Relaxed structures: Fm-3m GeTe(110) on Pbam Ca2SnO4(010)

3 cells of GeTe(110) on 4 of Ca2SnO4(010), with [001] along [100]; the film is strained by +3.7% and −3.3% in the plane and −0.9% along its normal. The learned potential PET-MAD placed the film on the substrate, for up to three pairs of terminations. DFT then relaxed up to 6 Å on each side of the interface, with the rest of the substrate held and the rest of the film rigid, and the same atoms of each slab alone.

The interface (32 Ca, 33 Ge, 64 O, 16 Sn and 33 Te atoms), relaxed in r2SCAN+rVV10:
178
Lattice="0 5.7479 0 -13.0717 0 0 0 0 56" pbc="T T F"
O -9.804 1.084 7.475
O -6.536 1.084 7.475
O -3.268 1.084 7.475
O 0 1.084 7.475
Sn -11.439 5.712 8.087
Sn -8.171 5.712 8.087
Sn -4.903 5.712 8.087
Sn -1.635 5.712 8.087
O -9.804 4.421 8.454
O -6.536 4.421 8.454
O -3.268 4.421 8.454
O 0 4.421 8.454
Ca -9.804 2.467 9.657
Ca -6.536 2.467 9.657
Ca -3.268 2.467 9.657
Ca 0 2.467 9.657
O -11.439 0.795 9.911
O -8.171 0.795 9.911
O -4.904 0.795 9.911
O -1.635 0.795 9.911
O -11.44 3.655 10.923
O -8.172 3.655 10.923
O -4.904 3.655 10.923
O -1.636 3.655 10.923
Ca -9.805 5.342 11.109
Ca -6.537 5.342 11.109
Ca -3.269 5.342 11.109
Ca -0.001 5.342 11.109
O -9.804 1.569 12.355
O -6.536 1.569 12.355
O -3.268 1.569 12.355
O 0 1.569 12.355
Sn -11.438 2.874 12.797
Sn -8.17 2.874 12.797
Sn -4.902 2.874 12.797
Sn -1.634 2.874 12.797
O -9.804 4.179 13.272
O -6.536 4.179 13.272
O -3.268 4.179 13.272
O 0 4.179 13.272
Ca -9.804 0.403 14.556
Ca -6.536 0.403 14.556
Ca -3.268 0.403 14.556
Ca 0 0.403 14.556
O -11.438 2.088 14.667
O -8.17 2.088 14.667
O -4.902 2.088 14.667
O -1.634 2.088 14.667
O -11.438 4.962 15.767
O -8.17 4.962 15.767
O -4.902 4.962 15.767
O -1.634 4.962 15.767
Ca -9.804 3.277 15.878
Ca -6.536 3.277 15.878
Ca -3.268 3.277 15.878
Ca 0 3.277 15.878
O -9.804 1.305 17.162
O -6.536 1.305 17.162
O -3.268 1.305 17.162
O 0 1.305 17.162
Sn -11.438 0 17.637
Sn -8.17 0 17.637
Sn -4.902 0 17.637
Sn -1.634 0 17.637
O -9.804 4.443 18.112
O -6.536 4.443 18.112
O -3.268 4.443 18.112
O 0 4.443 18.112
Ca -9.804 2.471 19.396
Ca -6.536 2.471 19.396
Ca -3.268 2.471 19.396
Ca 0 2.471 19.396
O -11.438 0.786 19.507
O -8.17 0.786 19.507
O -4.902 0.786 19.507
O -1.634 0.786 19.507
O -11.431 3.66 20.637
O -8.191 3.66 20.597
O -4.902 3.676 20.588
O -1.615 3.656 20.597
Ca -13.066 5.346 20.71
Ca -6.544 5.349 20.7
Ca -3.256 5.347 20.698
Ca -9.81 5.35 20.717
O -13.059 1.56 22.007
O -9.812 1.564 22.02
O -6.535 1.581 21.98
O -3.264 1.577 21.976
Sn -8.185 2.858 22.447
Sn -4.894 2.881 22.428
Sn -11.442 2.868 22.498
Sn -1.611 2.857 22.453
O -6.581 4.181 22.916
O -3.219 4.176 22.919
O -13.067 4.18 22.984
O -9.804 4.182 23.014
Ca -6.509 0.446 24.237
Ca -3.276 0.431 24.224
Ca -9.804 0.413 24.299
Ca -0.002 0.377 24.276
O -8.184 2.104 24.335
O -4.892 2.102 24.289
O -1.608 2.098 24.334
O -11.443 2.083 24.368
O -4.892 5.01 25.204
Ca -6.466 3.468 25.273
Ca -3.332 3.452 25.321
Ca -9.742 3.37 25.49
Ca -0.043 3.308 25.589
O -11.47 4.998 25.593
O -1.597 5.037 25.628
O -8.176 5.074 25.669
Ge -11.217 5.157 27.545
Ge -7.326 5.163 27.481
Ge -2.264 5.175 27.482
Te -6.931 2.021 27.832
Te -11.204 2.055 27.832
Te -2.415 2.057 27.812
Te -0.309 4.948 29.549
Te -4.712 4.937 29.746
Ge -4.717 2.14 29.775
Te -8.982 4.96 29.773
Ge -9.014 2.201 29.882
Ge -0.342 2.179 29.883
Ge -6.781 5.018 31.675
Ge -2.708 5.007 31.735
Te -11.212 2.086 31.882
Te -6.834 2.069 31.889
Te -2.481 2.069 31.868
Ge -11.193 5.063 32.011
Ge -9.02 2.086 33.923
Ge -4.663 2.086 33.923
Ge -0.306 2.086 33.923
Te -9.02 4.96 33.923
Te -4.663 4.96 33.923
Te -0.306 4.96 33.923
Te -11.199 2.086 36.007
Te -6.842 2.086 36.007
Te -2.484 2.086 36.007
Ge -11.199 4.96 36.007
Ge -6.842 4.96 36.007
Ge -2.484 4.96 36.007
Ge -9.02 2.086 38.091
Ge -4.663 2.086 38.091
Ge -0.306 2.086 38.091
Te -9.02 4.96 38.091
Te -4.663 4.96 38.091
Te -0.306 4.96 38.091
Te -11.199 2.086 40.175
Te -6.842 2.086 40.175
Te -2.484 2.086 40.175
Ge -11.199 4.96 40.175
Ge -6.842 4.96 40.175
Ge -2.484 4.96 40.175
Ge -9.02 2.086 42.259
Ge -4.663 2.086 42.259
Ge -0.306 2.086 42.259
Te -9.02 4.96 42.259
Te -4.663 4.96 42.259
Te -0.306 4.96 42.259
Ge -11.199 5.079 44.142
Ge -6.841 5.079 44.142
Ge -2.484 5.079 44.142
Te -11.197 2.054 44.282
Te -6.84 2.054 44.282
Te -2.483 2.054 44.282
Te -9.017 4.915 46.33
Te -4.66 4.915 46.33
Te -0.303 4.915 46.33
Ge -9.009 2.111 46.691
Ge -4.652 2.111 46.691
Ge -0.295 2.111 46.691
Ge -11.199 5.073 48.102
Ge -6.842 5.073 48.102
Ge -2.484 5.073 48.102
Te -11.192 2.017 48.547
Te -6.835 2.017 48.547
Te -2.477 2.017 48.547

The strained slab of Fm-3m GeTe(110) alone (33 Ge and 33 Te atoms), relaxed in r2SCAN+rVV10:
66
Lattice="0 5.7479 0 -13.0717 0 0 0 0 34.56" pbc="T T F"
Te -11.186 2.027 6.836
Te -6.829 2.024 6.836
Te -2.472 2.026 6.837
Ge -11.188 5.13 7.233
Ge -6.83 5.126 7.234
Ge -2.474 5.128 7.234
Ge -9.007 2.149 8.691
Ge -4.65 2.147 8.691
Ge -0.292 2.151 8.691
Te -9.01 4.939 9.009
Te -4.653 4.937 9.009
Te -0.295 4.94 9.009
Te -11.191 2.096 11.067
Te -6.834 2.093 11.067
Te -2.476 2.095 11.067
Ge -11.19 5.127 11.213
Ge -6.833 5.124 11.213
Ge -2.476 5.125 11.213
Ge -9.012 2.114 13.112
Ge -4.655 2.114 13.112
Ge -0.297 2.114 13.112
Te -9.012 4.988 13.112
Te -4.655 4.988 13.112
Te -0.297 4.988 13.112
Te -11.191 2.114 15.197
Te -6.833 2.114 15.197
Te -2.476 2.114 15.197
Ge -11.191 4.988 15.197
Ge -6.833 4.988 15.197
Ge -2.476 4.988 15.197
Ge -9.012 2.114 17.28
Ge -4.655 2.114 17.28
Ge -0.297 2.114 17.28
Te -9.012 4.988 17.28
Te -4.655 4.988 17.28
Te -0.297 4.988 17.28
Te -11.191 2.114 19.364
Te -6.833 2.114 19.364
Te -2.476 2.114 19.364
Ge -11.191 4.988 19.364
Ge -6.833 4.988 19.364
Ge -2.476 4.988 19.364
Ge -9.012 2.114 21.448
Ge -4.655 2.114 21.448
Ge -0.297 2.114 21.448
Te -9.012 4.988 21.448
Te -4.655 4.988 21.448
Te -0.297 4.988 21.448
Ge -11.19 5.107 23.332
Ge -6.833 5.107 23.332
Ge -2.476 5.107 23.332
Te -11.189 2.081 23.471
Te -6.832 2.081 23.471
Te -2.474 2.081 23.471
Te -9.009 4.942 25.519
Te -4.652 4.942 25.519
Te -0.294 4.942 25.519
Ge -9.001 2.139 25.881
Ge -4.644 2.139 25.881
Ge -0.286 2.139 25.881
Ge -11.19 5.1 27.292
Ge -6.833 5.1 27.292
Ge -2.476 5.1 27.292
Te -11.183 2.044 27.736
Te -6.826 2.044 27.736
Te -2.469 2.044 27.736

The interface (32 Ca, 33 Ge, 64 O, 16 Sn and 33 Te atoms), relaxed in r2SCAN+rVV10:
178
Lattice="0 5.7479 0 -13.0717 0 0 0 0 56" pbc="T T F"
O -11.44 3.879 7.507
O -8.172 3.879 7.507
O -4.905 3.879 7.507
O -1.637 3.879 7.507
Ca -9.806 5.237 7.744
Ca -6.538 5.237 7.744
Ca -3.27 5.237 7.744
Ca -0.002 5.237 7.744
O -9.804 1.515 8.812
O -6.536 1.515 8.812
O -3.268 1.515 8.812
O 0 1.515 8.812
Sn -11.438 2.851 9.243
Sn -8.17 2.851 9.243
Sn -4.902 2.851 9.243
Sn -1.634 2.851 9.243
O -9.804 4.139 9.823
O -6.537 4.139 9.823
O -3.269 4.139 9.823
O -0.001 4.139 9.823
Ca -9.803 0.41 11.064
Ca -6.535 0.41 11.064
Ca -3.267 0.41 11.064
Ca 0.001 0.41 11.064
O -11.438 2.075 11.125
O -8.17 2.075 11.125
O -4.902 2.075 11.125
O -1.634 2.075 11.125
O -11.439 4.96 12.241
O -8.171 4.96 12.241
O -4.903 4.96 12.241
O -1.635 4.96 12.241
Ca -9.804 3.277 12.338
Ca -6.536 3.277 12.338
Ca -3.268 3.277 12.338
Ca 0 3.277 12.338
O -9.804 1.305 13.621
O -6.536 1.305 13.621
O -3.268 1.305 13.621
O 0 1.305 13.621
Sn -11.438 0 14.096
Sn -8.17 0 14.096
Sn -4.902 0 14.096
Sn -1.634 0 14.096
O -9.804 4.443 14.572
O -6.536 4.443 14.572
O -3.268 4.443 14.572
O 0 4.443 14.572
Ca -9.804 2.471 15.855
Ca -6.536 2.471 15.855
Ca -3.268 2.471 15.855
Ca 0 2.471 15.855
O -11.438 0.786 15.967
O -8.17 0.786 15.967
O -4.902 0.786 15.967
O -1.634 0.786 15.967
O -11.438 3.66 17.066
O -8.17 3.66 17.066
O -4.902 3.66 17.066
O -1.634 3.66 17.066
Ca -9.804 5.345 17.178
Ca -6.536 5.345 17.178
Ca -3.268 5.345 17.178
Ca 0 5.345 17.178
O -9.804 1.569 18.461
O -6.536 1.569 18.461
O -3.268 1.569 18.461
O 0 1.569 18.461
Sn -11.438 2.874 18.937
Sn -8.17 2.874 18.937
Sn -4.902 2.874 18.937
Sn -1.634 2.874 18.937
O -9.804 4.179 19.412
O -6.536 4.179 19.412
O -3.268 4.179 19.412
O 0 4.179 19.412
Ca -9.783 0.426 20.704
Ca -6.521 0.396 20.701
Ca -3.279 0.397 20.698
Ca -0.016 0.429 20.706
O -11.435 2.099 20.799
O -8.145 2.095 20.799
O -4.901 2.094 20.814
O -1.657 2.095 20.798
Ca -9.786 3.318 21.925
Ca -0.012 3.321 21.915
O -11.432 4.999 21.857
O -8.126 4.971 21.907
O -1.674 4.971 21.902
Ca -6.524 3.275 22.03
Ca -3.276 3.276 22.026
O -4.899 4.984 21.966
O -9.727 1.292 23.202
O -0.069 1.289 23.188
O -6.528 1.305 23.392
O -3.265 1.304 23.395
Sn -11.431 0.006 23.737
Sn -8.154 5.724 23.803
Sn -1.64 5.72 23.799
Sn -4.899 5.735 23.866
O -13.056 4.426 24.107
O -9.811 4.425 24.118
O -6.54 4.406 24.243
O -3.252 4.405 24.24
Ca -13.032 2.457 25.196
Ca -9.836 2.459 25.228
O -11.437 1.018 25.443
Ca -6.591 2.523 25.549
Ca -3.184 2.506 25.527
O -8.199 0.909 25.662
O -1.577 0.898 25.666
O -4.898 0.965 25.693
Ge -8.975 0.641 27.511
Ge -0.707 0.643 27.492
Ge -4.818 0.677 27.681
Te -8.989 3.749 27.771
Te -4.826 3.756 27.824
Te -0.629 3.754 27.777
Te -11.359 0.839 29.719
Te -7.041 0.844 29.661
Te -2.565 0.838 29.701
Ge -11.357 3.616 29.814
Ge -7 3.613 29.858
Ge -2.615 3.605 29.858
Ge -9.314 0.775 31.712
Ge -0.349 0.771 31.694
Te -9.195 3.727 31.843
Te -0.425 3.725 31.848
Te -4.81 3.721 31.881
Ge -4.809 0.767 31.977
Te -11.344 0.858 33.906
Te -6.987 0.858 33.906
Te -2.63 0.858 33.906
Ge -11.344 3.732 33.906
Ge -6.987 3.732 33.906
Ge -2.63 3.732 33.906
Ge -9.166 0.858 35.99
Ge -4.809 0.858 35.99
Ge -0.451 0.858 35.99
Te -9.166 3.732 35.99
Te -4.809 3.732 35.99
Te -0.451 3.732 35.99
Te -11.344 0.858 38.074
Te -6.987 0.858 38.074
Te -2.63 0.858 38.074
Ge -11.344 3.732 38.074
Ge -6.987 3.732 38.074
Ge -2.63 3.732 38.074
Ge -9.166 0.858 40.158
Ge -4.809 0.858 40.158
Ge -0.451 0.858 40.158
Te -9.166 3.732 40.158
Te -4.809 3.732 40.158
Te -0.451 3.732 40.158
Te -11.344 0.858 42.242
Te -6.987 0.858 42.242
Te -2.63 0.858 42.242
Ge -11.344 3.732 42.242
Ge -6.987 3.732 42.242
Ge -2.63 3.732 42.242
Ge -9.165 0.977 44.125
Ge -4.808 0.977 44.125
Ge -0.451 0.977 44.125
Te -9.164 3.699 44.265
Te -4.807 3.699 44.265
Te -0.45 3.699 44.265
Te -11.341 0.812 46.313
Te -6.984 0.812 46.313
Te -2.627 0.812 46.313
Ge -11.333 3.757 46.674
Ge -6.976 3.757 46.674
Ge -2.619 3.757 46.674
Ge -9.166 0.97 48.086
Ge -4.809 0.97 48.086
Ge -0.451 0.97 48.086
Te -9.159 3.662 48.53
Te -4.802 3.662 48.53
Te -0.444 3.662 48.53

The interface (32 Ca, 33 Ge, 64 O, 16 Sn and 33 Te atoms), relaxed in r2SCAN+rVV10:
178
Lattice="0 5.7479 0 -13.0717 0 0 0 0 53.76" pbc="T T F"
O -11.438 0.706 6.527
O -8.17 0.706 6.527
O -4.902 0.706 6.527
O -1.634 0.706 6.527
Ca -9.803 2.175 6.53
Ca -6.535 2.175 6.53
Ca -3.267 2.175 6.53
Ca 0.001 2.175 6.53
O -11.438 3.589 7.506
O -8.17 3.589 7.506
O -4.902 3.589 7.506
O -1.634 3.589 7.506
Ca -9.803 5.294 7.655
Ca -6.535 5.294 7.655
Ca -3.267 5.294 7.655
Ca 0.001 5.294 7.655
O -9.804 1.556 8.975
O -6.537 1.556 8.975
O -3.269 1.556 8.975
O -0.001 1.556 8.975
Sn -11.438 2.86 9.411
Sn -8.17 2.86 9.411
Sn -4.902 2.86 9.411
Sn -1.634 2.86 9.411
O -9.804 4.165 9.885
O -6.536 4.165 9.885
O -3.268 4.165 9.885
O 0 4.165 9.885
Ca -9.804 0.403 11.168
Ca -6.536 0.403 11.168
Ca -3.268 0.403 11.168
Ca 0 0.403 11.168
O -11.438 2.088 11.28
O -8.17 2.088 11.28
O -4.902 2.088 11.28
O -1.634 2.088 11.28
O -11.438 4.962 12.379
O -8.17 4.962 12.379
O -4.902 4.962 12.379
O -1.634 4.962 12.379
Ca -9.804 3.277 12.491
Ca -6.536 3.277 12.491
Ca -3.268 3.277 12.491
Ca 0 3.277 12.491
O -9.804 1.305 13.774
O -6.536 1.305 13.774
O -3.268 1.305 13.774
O 0 1.305 13.774
Sn -11.438 0 14.25
Sn -8.17 0 14.25
Sn -4.902 0 14.25
Sn -1.634 0 14.25
O -9.804 4.443 14.725
O -6.536 4.443 14.725
O -3.268 4.443 14.725
O 0 4.443 14.725
Ca -9.804 2.471 16.008
Ca -6.536 2.471 16.008
Ca -3.268 2.471 16.008
Ca 0 2.471 16.008
O -11.438 0.786 16.12
O -8.17 0.786 16.12
O -4.902 0.786 16.12
O -1.634 0.786 16.12
O -11.438 3.66 17.219
O -8.17 3.66 17.219
O -4.902 3.66 17.219
O -1.634 3.66 17.219
Ca -9.804 5.345 17.331
Ca -6.536 5.345 17.331
Ca -3.268 5.345 17.331
Ca 0 5.345 17.331
O -9.804 1.569 18.614
O -6.536 1.569 18.614
O -3.268 1.569 18.614
O 0 1.569 18.614
Sn -11.438 2.874 19.09
Sn -8.17 2.874 19.09
Sn -4.902 2.874 19.09
Sn -1.634 2.874 19.09
O -13.07 4.175 19.539
O -9.792 4.175 19.558
O -6.547 4.183 19.562
O -3.269 4.184 19.561
Ca -13.069 0.391 20.796
Ca -9.796 0.382 20.831
Ca -6.542 0.41 20.837
Ca -3.264 0.442 20.822
O -11.433 2.068 20.942
O -8.167 2.087 20.965
O -4.912 2.109 20.959
O -1.625 2.102 20.953
O -11.446 4.877 21.98
O -4.932 4.99 22.049
O -1.597 4.977 22.041
Ca -9.812 3.233 22.196
Ca -6.52 3.288 22.211
Ca -0.009 3.251 22.18
Ca -3.263 3.358 22.187
O -8.162 4.916 22.165
O -9.854 1.17 23.243
O -3.24 1.366 23.236
O -13.011 1.218 23.274
O -6.534 1.282 23.323
Sn -11.455 0.005 23.771
Sn -4.824 0.181 23.836
Sn -1.675 0.154 23.842
Sn -8.136 0.15 23.921
O -3.256 4.651 24.334
O -10.02 4.369 24.418
O -13.024 4.474 24.428
O -6.5 4.563 24.563
Ge -9.52 4.019 26.247
Ge -5.561 4.142 26.242
Ge -0.611 4.09 26.239
Te -9.19 1.088 26.402
Te -0.926 1.187 26.416
Te -5.079 1.227 26.505
Te -11.608 3.953 28.165
Ge -2.974 1.13 28.354
Ge -7.258 1.091 28.544
Te -7.213 3.994 28.535
Te -2.98 4.002 28.509
Ge -11.646 1.038 28.652
Ge -5.066 3.995 30.403
Te -9.47 1.134 30.54
Te -0.635 1.112 30.535
Ge -1.021 4.003 30.508
Te -5.089 1.127 30.661
Ge -9.404 4.018 30.783
Ge -11.607 1.153 32.642
Ge -7.25 1.153 32.642
Ge -2.893 1.153 32.642
Te -11.607 4.027 32.642
Te -7.25 4.027 32.642
Te -2.893 4.027 32.642
Te -9.429 1.153 34.726
Te -5.071 1.153 34.726
Te -0.714 1.153 34.726
Ge -9.429 4.027 34.726
Ge -5.071 4.027 34.726
Ge -0.714 4.027 34.726
Ge -11.607 1.153 36.81
Ge -7.25 1.153 36.81
Ge -2.893 1.153 36.81
Te -11.607 4.027 36.81
Te -7.25 4.027 36.81
Te -2.893 4.027 36.81
Te -9.429 1.153 38.894
Te -5.071 1.153 38.894
Te -0.714 1.153 38.894
Ge -9.429 4.027 38.894
Ge -5.071 4.027 38.894
Ge -0.714 4.027 38.894
Ge -11.607 1.153 40.978
Ge -7.25 1.153 40.978
Ge -2.893 1.153 40.978
Te -11.607 4.027 40.978
Te -7.25 4.027 40.978
Te -2.893 4.027 40.978
Ge -9.428 4.145 42.862
Ge -5.071 4.145 42.862
Ge -0.714 4.145 42.862
Te -9.427 1.12 43.001
Te -5.07 1.12 43.001
Te -0.713 1.12 43.001
Te -11.604 3.981 45.049
Te -7.247 3.981 45.049
Te -2.89 3.981 45.049
Ge -11.596 1.177 45.411
Ge -7.239 1.177 45.411
Ge -2.882 1.177 45.411
Ge -9.429 4.139 46.822
Ge -5.071 4.139 46.822
Ge -0.714 4.139 46.822
Te -9.422 1.083 47.266
Te -5.064 1.083 47.266
Te -0.707 1.083 47.266
